Relaxed structures from a DFT study of these cases:
- the reaction Hf* + Cl* + HBr(g) → HfBr* + HCl(g) at a top Hf atom (originally bonded to 4 O and 3 Cl) on chlorinated monoclinic HfO2(-111), with 9.2 Cl per nm²
- the reaction HfBr* + 3 Cl* → Hf vacancy + HfCl3Br(g) at a top Hf atom (originally bonded to 4 O and 3 Cl) on chlorinated monoclinic HfO2(-111), with 9.2 Cl per nm²
- the reaction Hf* + 4 Cl* → Hf vacancy + HfCl4(g) at a top Hf atom (originally bonded to 4 O and 3 Cl) on chlorinated monoclinic HfO2(-111), with 9.2 Cl per nm²
- the reaction Hf* + 4 Cl* + HBr(g) → Hf vacancy + HfCl3Br(g) + HCl(g) at a top Hf atom (originally bonded to 4 O and 3 Cl) on chlorinated monoclinic HfO2(-111), with 9.2 Cl per nm²
- a top Hf atom (originally bonded to 4 O and 3 Cl) carrying 1 Br (the surface has 1 Cl fewer) on chlorinated monoclinic HfO2(-111), with 9.2 Cl per nm²

They can include metastable forms and reference structures, such as a clean host or a free molecule. Learned potentials proposed many of the starting structures, and made any amorphous part.

A slab (1 Br, 23 Cl, 36 Hf and 60 O atoms), relaxed in r2SCAN+rVV10 with the first 42 atoms held:
120
Lattice="11.8704 0 0 -4.9449 11.0328 0 0 0 30" pbc="T T F"
Cl 4.511 2.11 6
Cl -1.092 5.788 6.001
Cl 5.171 9.465 6
Cl -0.351 2.509 6.469
Cl 5.913 6.187 6.468
Cl 0.31 9.863 6.469
Cl 7.944 3.608 6.684
Cl 2.34 7.286 6.684
Cl -3.265 10.963 6.684
Cl 7.888 0.628 6.99
Cl 2.283 4.305 6.99
Cl -3.322 7.982 6.99
O 10.39 0.469 8.192
Hf 9.594 2.335 8.177
O 4.785 4.146 8.191
Hf 3.989 6.012 8.177
O -0.821 7.824 8.192
Hf -1.616 9.69 8.177
Hf 3.752 2.41 8.281
Hf -1.853 6.087 8.281
Hf 4.413 9.765 8.281
O 4.139 0.48 8.472
O -1.466 4.158 8.473
O 4.799 7.835 8.473
Hf 6.124 0.074 8.667
Hf 0.519 3.752 8.666
Hf 6.784 7.429 8.666
O 1.78 2.051 8.759
O 8.045 5.729 8.76
O 2.44 9.406 8.759
Hf 0.452 0.42 8.874
Hf 6.717 4.098 8.874
Hf 1.112 7.775 8.874
O 5.896 2.092 9.122
O 0.29 5.77 9.121
O 6.556 9.447 9.121
O -0.585 2.196 9.509
O 5.681 5.873 9.509
O 0.076 9.551 9.509
O 8.383 2.891 9.671
O 2.777 6.569 9.671
O -2.828 10.246 9.671
O 3.756 2.929 10.384
O -1.87 6.605 10.381
O 4.447 10.271 10.409
O 6.631 0.196 10.738
O 1.013 3.853 10.742
O 7.27 7.544 10.755
O 0.249 0.301 11.007
O 6.494 3.962 10.968
O 0.874 7.644 10.995
Hf 5.448 2.019 11.252
Hf -0.188 5.704 11.278
Hf 6.111 9.373 11.296
O 4.193 0.413 11.447
O -1.416 4.072 11.465
Hf 5.958 5.967 11.55
O 4.86 7.755 11.475
Hf -0.257 2.316 11.642
Hf 0.386 9.663 11.624
Hf 8.533 3.445 11.674
Hf 2.9 7.168 11.724
Hf -2.677 10.846 11.689
O 9.688 1.669 11.836
O 4.048 5.374 11.792
O -1.554 9.057 11.826
Hf 8.409 0.066 11.974
Hf 2.821 3.766 11.992
Hf -2.777 7.44 11.985
O 7.95 5.503 12.318
O 2.43 9.201 12.258
O 1.779 1.864 12.367
O 7.262 1.921 12.494
O 1.571 5.577 12.477
O -3.972 9.282 12.539
O 4.521 2.844 12.828
O -1.177 6.489 12.878
O 5.159 10.131 12.95
O 0.485 10.162 13.608
O -0.145 2.78 13.675
O 8.942 3.58 13.766
O 3.053 7.269 13.776
O -2.361 10.981 13.781
Cl 5.67 6.455 14.079
O -3.262 7.328 14.14
O 3.077 11.002 14.099
O 2.711 3.962 14.197
Hf 7.875 5.302 14.372
Hf 2.161 9.033 14.396
Hf 1.453 1.646 14.478
O 6.555 3.781 14.496
O 0.193 0.066 14.633
Hf 7.658 1.981 14.634
Hf 1.837 5.788 14.578
O 0.75 7.571 14.626
Hf -3.446 9.366 14.631
Hf 4.614 3.166 14.883
O -1.506 8.963 14.936
Hf 5.105 10.634 14.946
O 9.724 1.537 15.036
O 0.032 5.106 15.016
Hf -1.159 6.954 15.041
O 5.753 1.425 15.093
Hf -0.675 10.917 15.119
Hf -1.349 3.54 15.176
O 3.294 1.711 15.342
O 9.48 5.305 15.503
O 3.774 9.125 15.697
Cl 6.614 8.606 16.081
Cl 1.035 9.909 16.637
Cl 0.443 2.569 16.671
Cl -2.663 10.583 16.845
Cl 8.309 3.064 16.852
Cl 2.517 6.537 16.927
Cl 4.728 4.203 17.007
Cl -1.024 7.162 17.418
Hf 3.832 8.616 17.687
Br 4.959 10.969 17.828
Cl 5.39 7.286 18.749
Cl 2.393 8.988 19.455

A molecule (1 Br, 3 Cl and 1 Hf atoms), relaxed in r2SCAN+rVV10:
5
pbc="F F F"
Hf 0.004 0.021 -0.016
Cl -1.825 0.326 -1.375
Cl 0.311 1.897 1.278
Cl 1.87 -0.319 -1.315
Br -0.359 -1.924 1.428

A slab (20 Cl, 35 Hf and 60 O atoms), relaxed in r2SCAN+rVV10 with the first 42 atoms held:
115
Lattice="11.8704 0 0 -4.9449 11.0328 0 0 0 30" pbc="T T F"
Cl 4.511 2.11 6
Cl -1.092 5.788 6.001
Cl 5.171 9.465 6
Cl -0.351 2.509 6.469
Cl 5.913 6.187 6.468
Cl 0.31 9.863 6.469
Cl 7.944 3.608 6.684
Cl 2.34 7.286 6.684
Cl -3.265 10.963 6.684
Cl 7.888 0.628 6.99
Cl 2.283 4.305 6.99
Cl -3.322 7.982 6.99
O 10.39 0.469 8.192
Hf 9.594 2.335 8.177
O 4.785 4.146 8.191
Hf 3.989 6.012 8.177
O -0.821 7.824 8.192
Hf -1.616 9.69 8.177
Hf 3.752 2.41 8.281
Hf -1.853 6.087 8.281
Hf 4.413 9.765 8.281
O 4.139 0.48 8.472
O -1.466 4.158 8.473
O 4.799 7.835 8.473
Hf 6.124 0.074 8.667
Hf 0.519 3.752 8.666
Hf 6.784 7.429 8.666
O 1.78 2.051 8.759
O 8.045 5.729 8.76
O 2.44 9.406 8.759
Hf 0.452 0.42 8.874
Hf 6.717 4.098 8.874
Hf 1.112 7.775 8.874
O 5.896 2.092 9.122
O 0.29 5.77 9.121
O 6.556 9.447 9.121
O -0.585 2.196 9.509
O 5.681 5.873 9.509
O 0.076 9.551 9.509
O 8.383 2.891 9.671
O 2.777 6.569 9.671
O -2.828 10.246 9.671
O 3.766 2.919 10.369
O -1.875 6.603 10.409
O 4.448 10.27 10.387
O 6.627 0.202 10.735
O 0.998 3.852 10.733
O 7.284 7.545 10.762
O 0.235 0.28 10.996
O 6.493 3.979 10.964
O 0.88 7.65 11
Hf 5.46 2.009 11.235
Hf -0.202 5.716 11.284
Hf 6.123 9.37 11.273
O 4.852 7.756 11.428
O 4.207 0.413 11.475
O -1.417 4.08 11.498
Hf -0.276 2.298 11.636
Hf 5.96 5.979 11.557
Hf 8.521 3.46 11.678
Hf 2.905 7.189 11.726
Hf 0.4 9.662 11.656
Hf -2.677 10.828 11.7
O 9.664 1.683 11.831
O 4.057 5.362 11.845
O -1.54 9.054 11.828
Hf 8.391 0.08 11.945
Hf 2.778 3.763 11.924
Hf -2.765 7.451 12.035
O 1.765 1.829 12.306
O 7.963 5.501 12.348
O 2.455 9.203 12.267
O 7.221 1.977 12.485
O 1.571 5.568 12.466
O -3.951 9.278 12.565
O 4.514 2.851 12.823
O -1.118 6.538 12.916
O 5.169 10.168 12.882
O 0.505 10.112 13.646
O -0.195 2.728 13.664
O 8.882 3.554 13.803
O 3.032 7.229 13.762
O -2.308 10.996 13.807
O 8.01 0.061 14.013
O 2.522 3.74 14.041
Cl 5.792 6.699 14.021
O -3.226 7.338 14.2
Hf 1.507 1.68 14.436
Hf 7.88 5.336 14.404
Hf 1.881 5.703 14.535
Hf 2.244 9.032 14.479
O 0.253 0.079 14.602
O 6.462 3.907 14.643
Hf 7.646 1.997 14.657
Hf -3.417 9.38 14.698
Hf 4.538 3.186 14.767
Hf 5.119 10.615 14.836
O 0.062 5.055 15.018
O 0.91 7.475 14.985
O -1.453 8.943 14.961
O 5.719 1.49 15.051
Hf -1.081 6.933 15.117
O 9.686 1.515 15.193
Hf -1.341 3.497 15.176
Hf -0.633 10.908 15.163
O 3.311 1.738 15.428
O -2.356 5.279 15.502
O 3.867 9.254 15.522
Cl 3.696 5.147 16.277
Cl 6.609 8.834 16.26
Cl 0.445 2.53 16.668
Cl 1.112 10.005 16.686
Cl 8.18 3.059 16.911
Cl -2.561 10.556 16.899
Cl -1.114 7.12 17.498
